Relaxed structures: Fm-3m VN(100) on Fd-3m Si(100)

9 cells of VN(100) on 5 of Si(100), with [01-1] along [01-3]; the film is strained by −1.2% and −1.2% in the plane and +0.9% along its normal. The learned potential PET-MAD placed the film on the substrate, for up to three pairs of terminations. DFT then relaxed up to 6 Å on each side of the interface, with the rest of the substrate held and the rest of the film rigid, and the same atoms of each slab alone.

The interface (10 H, 54 N, 85 Si and 54 V atoms), relaxed in r2SCAN+rVV10:
203
Lattice="3.8403 7.6806 0 -7.6806 3.8403 0 0 0 50.4" pbc="T T F"
H -1.918 1.659 7.3
H -5.758 5.5 7.3
H -1.918 5.5 7.3
H 1.923 5.5 7.3
H -1.918 9.34 7.3
H -5.766 3.691 8.45
H -1.926 3.691 8.45
H -5.766 7.531 8.45
H -1.926 7.531 8.45
H 1.915 7.531 8.45
Si -1.921 2.223 8.674
Si -5.761 6.063 8.674
Si -1.92 6.063 8.674
Si 1.92 6.063 8.674
Si -1.921 9.904 8.674
Si -0.001 1.895 9.965
Si -3.842 5.736 9.965
Si -0.001 5.736 9.965
Si -3.842 9.576 9.965
Si -0.001 9.576 9.965
Si -3.84 3.818 11.321
Si 0 3.818 11.321
Si -3.84 7.658 11.321
Si 0 7.658 11.321
Si -3.84 11.498 11.321
Si -5.761 3.842 12.678
Si -1.921 3.842 12.678
Si 1.92 3.842 12.678
Si -1.921 7.683 12.678
Si 1.92 7.683 12.678
Si -1.92 1.92 14.032
Si -5.76 5.76 14.032
Si -1.92 5.76 14.032
Si 1.92 5.76 14.032
Si -1.92 9.601 14.032
Si -3.84 1.92 15.39
Si 0 1.92 15.39
Si -3.84 5.76 15.39
Si 0 5.76 15.39
Si -3.84 9.601 15.39
Si 0 0 16.748
Si -3.84 3.84 16.748
Si 0 3.84 16.748
Si -3.84 7.681 16.748
Si 0 7.681 16.748
Si -5.76 3.84 18.105
Si -1.92 3.84 18.105
Si 1.92 3.84 18.105
Si -1.92 7.681 18.105
Si 1.92 7.681 18.105
Si -1.92 1.92 19.463
Si -5.76 5.76 19.463
Si -1.92 5.76 19.463
Si 1.92 5.76 19.463
Si -1.92 9.601 19.463
Si -3.84 1.92 20.821
Si 0 1.92 20.821
Si -3.84 5.76 20.821
Si 0 5.76 20.821
Si -3.84 9.601 20.821
Si 0 0 22.179
Si -3.84 3.84 22.179
Si 0 3.84 22.179
Si -3.84 7.681 22.179
Si 0 7.681 22.179
Si -5.76 3.84 23.536
Si -1.92 3.84 23.536
Si 1.92 3.84 23.536
Si -1.92 7.681 23.536
Si 1.92 7.681 23.536
Si -1.92 1.92 24.894
Si -5.76 5.76 24.894
Si -1.92 5.76 24.894
Si 1.92 5.76 24.894
Si -1.92 9.601 24.894
Si -0.008 1.853 26.243
Si -0.011 5.721 26.233
Si -3.837 1.962 26.252
Si -3.831 5.83 26.254
Si -3.834 9.599 26.279
Si -0.007 7.669 27.526
Si -0.034 3.76 27.567
Si -3.804 3.932 27.595
Si -3.812 7.716 27.695
Si 3.824 7.656 27.673
Si 1.86 3.856 28.948
Si -1.903 3.776 29.009
Si -5.709 3.877 28.968
Si 1.838 7.633 28.967
Si -1.831 7.741 29.017
Si -2.619 1.837 30.209
Si -1.257 5.75 30.177
Si -1.189 9.692 30.202
Si 1.334 5.728 30.281
Si -5.974 5.801 30.267
N -1.899 5.715 31.853
N -4.523 7.006 32.523
N -3.228 3.182 32.612
N -5.74 4.367 32.622
N 0.595 4.41 32.618
N -0.69 8.271 32.607
N -3.286 9.493 32.561
V -2.5 1.333 32.722
N -0.664 1.93 32.666
V -3.711 5.111 32.743
V 2.494 5.172 32.684
V -6.44 6.173 32.662
N 1.836 7.056 32.696
V -1.479 10.146 32.683
V -1.342 3.965 32.799
V -0.166 6.339 32.774
V -2.585 7.458 32.751
V 3.811 7.624 32.848
V -3.267 3.111 34.629
V 0.635 4.407 34.605
V -4.564 7.034 34.56
V -0.644 8.289 34.608
V -3.219 9.553 34.645
V -0.705 1.877 34.708
N -1.329 3.806 34.73
V -5.788 4.46 34.654
N -3.875 5.089 34.692
N 2.523 5.084 34.726
V -1.959 5.728 34.651
N -0.041 6.344 34.747
V 1.878 6.98 34.696
N -2.602 7.628 34.695
N 3.808 7.636 34.75
N 1.238 2.514 34.759
N 1.238 8.907 34.782
N -1.32 10.193 34.754
N -0.681 1.879 36.818
N -3.241 3.168 36.788
V -1.309 3.81 36.842
N -5.791 4.43 36.795
N 0.602 4.428 36.791
N -1.966 5.718 36.758
N -4.515 6.996 36.763
N 1.874 6.997 36.819
V 3.801 7.633 36.813
N -0.69 8.272 36.789
N -3.247 9.547 36.787
V -3.88 5.084 36.859
V 2.503 5.063 36.867
V -6.417 6.346 36.865
V -0.047 6.351 36.853
V -2.603 7.635 36.857
V 1.213 8.93 36.863
V -1.318 10.188 36.862
V -0.68 1.875 38.857
N 1.24 2.515 38.857
V -3.24 3.155 38.857
N -1.32 3.795 38.857
V -5.801 4.435 38.857
V 0.6 4.435 38.857
N -3.881 5.075 38.857
N 2.52 5.075 38.857
V -1.96 5.715 38.857
N -0.04 6.355 38.857
V -4.521 6.995 38.857
V 1.88 6.995 38.857
N -2.601 7.635 38.857
N 3.8 7.635 38.857
V -0.68 8.275 38.857
N 1.24 8.915 38.857
V -3.241 9.555 38.857
N -1.32 10.195 38.857
N -0.674 1.873 40.898
N -3.235 3.154 40.898
N -5.795 4.434 40.898
N 0.606 4.434 40.898
N -1.955 5.714 40.898
N -4.515 6.994 40.898
N 1.886 6.994 40.898
N -0.674 8.274 40.898
N -3.235 9.554 40.898
V 1.244 2.514 41.028
V -1.316 3.794 41.028
V -3.876 5.074 41.028
V 2.524 5.074 41.028
V -0.036 6.354 41.028
V -2.596 7.634 41.028
V 3.804 7.634 41.028
V 1.244 8.915 41.028
V -1.316 10.195 41.028
V -0.686 1.873 42.832
V -3.246 3.153 42.832
V -5.806 4.433 42.832
V 0.594 4.433 42.832
V -1.966 5.713 42.832
V -4.526 6.993 42.832
V 1.874 6.993 42.832
V -0.686 8.273 42.832
V -3.246 9.553 42.832
N 1.239 2.513 43.094
N -1.321 3.793 43.094
N -3.881 5.073 43.094
N 2.519 5.073 43.094
N -0.041 6.354 43.094
N -2.601 7.634 43.094
N 3.799 7.634 43.094
N 1.239 8.914 43.094
N -1.321 10.194 43.094

The strained slab of Fm-3m VN(100) alone (54 N and 54 V atoms), relaxed in r2SCAN+rVV10:
108
Lattice="3.8403 7.6806 0 -7.6806 3.8403 0 0 0 24" pbc="T T F"
N -0.441 1.579 6.694
N -3.003 2.858 6.68
N -5.56 4.14 6.678
N 0.839 4.141 6.713
N -1.724 5.419 6.697
N -4.28 6.702 6.695
N 2.118 6.703 6.692
N -0.443 7.981 6.677
N -3.001 9.263 6.676
V -1.086 3.493 6.969
V -3.643 4.771 6.965
V -6.197 6.056 6.969
V 0.193 6.065 6.969
V -2.362 7.349 6.964
V -4.916 8.628 6.968
V 1.47 8.618 6.964
V -1.083 9.898 6.956
V -3.632 11.182 6.963
V -0.442 1.584 8.784
V -3.002 2.864 8.776
V -5.562 4.14 8.776
V 0.839 4.143 8.807
V -1.718 5.423 8.787
V -4.285 6.702 8.785
V 2.12 6.699 8.783
V -0.441 7.984 8.776
V -3 9.262 8.774
N -1.083 3.502 8.909
N -3.643 4.783 8.906
N -6.202 6.061 8.909
N 0.199 6.064 8.909
N -2.361 7.342 8.906
N -4.92 8.622 8.909
N 1.479 8.623 8.905
N -1.081 9.902 8.898
N -3.642 11.181 8.905
N -0.44 1.582 10.937
N -3.005 2.861 10.937
N -5.561 4.138 10.937
N 0.838 4.14 10.944
N -1.721 5.421 10.937
N -4.283 6.703 10.937
N 2.117 6.701 10.936
N -0.443 7.985 10.937
N -2.998 9.264 10.937
V -1.089 3.498 11.073
V -3.637 4.789 11.075
V -6.201 6.055 11.074
V 0.199 6.068 11.072
V -2.369 7.333 11.076
V -4.916 8.622 11.074
V 1.486 8.617 11.077
V -1.079 9.901 11.079
V -3.651 11.185 11.075
V -0.442 1.581 13.041
V -3.003 2.861 13.041
N -1.083 3.501 13.041
V -5.563 4.141 13.041
V 0.838 4.141 13.041
N -3.643 4.781 13.041
V -1.722 5.421 13.041
N -6.203 6.061 13.041
N 0.198 6.061 13.041
V -4.283 6.702 13.041
V 2.118 6.702 13.041
N -2.363 7.341 13.041
V -0.442 7.982 13.041
N -4.923 8.622 13.041
N 1.478 8.622 13.041
V -3.003 9.262 13.041
N -1.083 9.902 13.041
N -3.643 11.182 13.041
N -0.436 1.58 15.082
N -2.997 2.86 15.082
N -5.557 4.14 15.082
N 0.844 4.14 15.082
N -1.717 5.42 15.082
N -4.277 6.7 15.082
N 2.124 6.7 15.082
N -0.437 7.98 15.082
N -2.997 9.26 15.082
V -1.078 3.5 15.211
V -3.638 4.78 15.211
V -6.198 6.061 15.211
V 0.202 6.061 15.211
V -2.358 7.341 15.211
V -4.918 8.621 15.211
V 1.482 8.621 15.211
V -1.078 9.901 15.211
V -3.638 11.181 15.211
V -0.448 1.579 17.015
V -3.008 2.859 17.015
V -5.568 4.139 17.015
V 0.832 4.139 17.015
V -1.728 5.419 17.015
V -4.288 6.699 17.015
V 2.112 6.699 17.015
V -0.448 7.979 17.015
V -3.008 9.259 17.015
N -1.083 3.5 17.277
N -3.643 4.78 17.277
N -6.203 6.06 17.277
N 0.197 6.06 17.277
N -2.363 7.34 17.277
N -4.923 8.62 17.277
N 1.477 8.62 17.277
N -1.083 9.9 17.277
N -3.643 11.18 17.277
